Crystal record: SnSb6Te10 (R-3m)

The starting structure is a guess, made by putting other elements into another crystal's structure, and relaxing or resizing it with learned potentials.

Method
Structure relaxed by r2SCAN+D3(BJ) in our DFT code. Also run on that structure: the hybrid HSE06+D3(BJ) (our DFT code). Relaxed separately: rVV10 (our DFT code).

Computing times, on virtual CPUs of a shared AMD EPYC server
Method | k-points | One run
r2SCAN+D3(BJ) (our DFT code) | 7×7×7 | 3.2 min on 4 CPUs
r2SCAN+D3(BJ) (VASP) | 7×7×7 | not given
rVV10 (our DFT code) | 7×7×7 | 4.2 min on 2 CPUs
r2SCAN+D3(BJ)-ATM (our DFT code) | 7×7×7 | 73 s on 4 CPUs
HSE06+D3(BJ) (our DFT code) | 4×4×4 | 80 s on 12 CPUs
HSEsol (our DFT code) | 4×4×4 | 74 s on 12 CPUs
One run is the wall time to compute the 17-atom cell from scratch, at fixed geometry with those k-points, plus any analysis of its bands, orbitals and charges, which differs between methods.

Spin-orbit coupling is left out of the properties listed below, though the crystal holds Sb and Te.

Properties
Property | r2SCAN+D3(BJ) | HSE06+D3(BJ) | rVV10
Band gap (eV) | 0.31 | 0.42 | 0.02
Formation energy (eV/atom) | −0.149 | n/a | −0.143
Volume per atom (Å³) | 32.62 | n/a | 34.10
Harmonic-mean electron mass (m_e) | 0.160 | n/a | n/a
Harmonic-mean hole mass (m_e) | 0.08 | n/a | n/a

In r2SCAN+D3(BJ) the gap is direct; the valence edge is mainly Te p; the conduction edge is mainly Sb p and Te s.

Structure
The crystal is trigonal (R-3m). Its primitive cell in POSCAR format:
SnSb6Te10
1.0
2.1506 3.725 0
-2.1506 3.725 0
0 -2.4833 34.6159
Sn Sb Te
1 6 10
Direct
0 0 0
0.235 0.235 0.7049
0.765 0.765 0.2951
0.296 0.296 0.8879
0.704 0.704 0.1121
0.4695 0.4695 0.4086
0.5305 0.5305 0.5914
0.0534 0.0534 0.1603
0.9466 0.9466 0.8397
0.1173 0.1173 0.3519
0.8827 0.8827 0.6481
0.1809 0.1809 0.5427
0.8191 0.8191 0.4573
0.3515 0.3515 0.0546
0.6485 0.6485 0.9454
0.4155 0.4155 0.2464
0.5845 0.5845 0.7536